Relaxed crystal structures

CsAuICl2 (I4/mmm), relaxed in r2SCAN+rVV10:
{"group": "I4/mmm", "cell": {"a": 7.617, "c": 11.741}, "sites": [["Cs", "4d", 0, 0.5, 0.25], ["Au", "2a", 0, 0, 0], ["Au", "2b", 0, 0, 0.5], ["Cl", "8h", 0.2174, 0.2174, 0], ["I", "4e", 0, 0, 0.2808]]}

CsAuBr3 (I4/mcm), relaxed in r2SCAN+rVV10:
{"group": "I4/mcm", "cell": {"a": 7.905, "c": 10.543}, "sites": [["Cs", "4a", 0, 0, 0.25], ["Au", "4d", 0, 0.5, 0], ["Br", "4b", 0, 0.5, 0.25], ["Br", "8h", 0.2207, 0.7207, 0]]}

Cs3Sn2Br7 (I4/mmm), relaxed in r2SCAN+rVV10:
{"group": "I4/mmm", "cell": {"a": 5.761, "c": 29.286}, "sites": [["Cs", "2b", 0, 0, 0.5], ["Cs", "4e", 0, 0, 0.3203], ["Sn", "4e", 0, 0, 0.1005], ["Br", "2a", 0, 0, 0], ["Br", "8g", 0, 0.5, 0.0961], ["Br", "4e", 0, 0, 0.1993]]}

CsAuCl3 (I4/mmm), relaxed in r2SCAN:
{"group": "I4/mmm", "cell": {"a": 7.457, "c": 10.992}, "sites": [["Cs", "4d", 0, 0.5, 0.25], ["Au", "2a", 0, 0, 0], ["Au", "2b", 0, 0, 0.5], ["Cl", "8h", 0.2217, 0.2217, 0], ["Cl", "4e", 0, 0, 0.29]]}
